Relaxed crystal structures

Cr3Ru2Ge2 (P4/mmm), relaxed in r2SCAN:
{"group": "P4/mmm", "cell": {"a": 2.962, "c": 11.461}, "sites": [["Cr", "1a", 0, 0, 0], ["Cr", "2h", 0.5, 0.5, 0.128], ["Ru", "2g", 0, 0, 0.2712], ["Ge", "2h", 0.5, 0.5, 0.3932]]}

Cr3Ru2CdGe (P4/nmm), relaxed in r2SCAN:
{"group": "P4/nmm", "origin": 2, "cell": {"a": 4.124, "c": 12.218}, "sites": [["Cr", "2a", 0.75, 0.25, 0], ["Cr", "2c", 0.25, 0.25, 0.1166], ["Cr", "2c", 0.25, 0.25, 0.8791], ["Ru", "4f", 0.75, 0.25, 0.2393], ["Ge", "2c", 0.25, 0.25, 0.3684], ["Cd", "2c", 0.25, 0.25, 0.5904]]}

Cr3Ru2HgGe (P4/nmm), relaxed in r2SCAN:
{"group": "P4/nmm", "origin": 2, "cell": {"a": 4.148, "c": 12.155}, "sites": [["Cr", "2a", 0.75, 0.25, 0], ["Cr", "2c", 0.25, 0.25, 0.1163], ["Cr", "2c", 0.25, 0.25, 0.8774], ["Ru", "4f", 0.75, 0.25, 0.2401], ["Ge", "2c", 0.25, 0.25, 0.3681], ["Hg", "2c", 0.25, 0.25, 0.5864]]}

Cr3Ru2InGe (P4/nmm), relaxed in r2SCAN:
{"group": "P4/nmm", "origin": 2, "cell": {"a": 4.175, "c": 12.002}, "sites": [["Cr", "2a", 0.75, 0.25, 0], ["Cr", "2c", 0.25, 0.25, 0.1203], ["Cr", "2c", 0.25, 0.25, 0.8784], ["Ru", "4f", 0.75, 0.25, 0.2454], ["Ge", "2c", 0.25, 0.25, 0.3729], ["In", "2c", 0.25, 0.25, 0.5964]]}
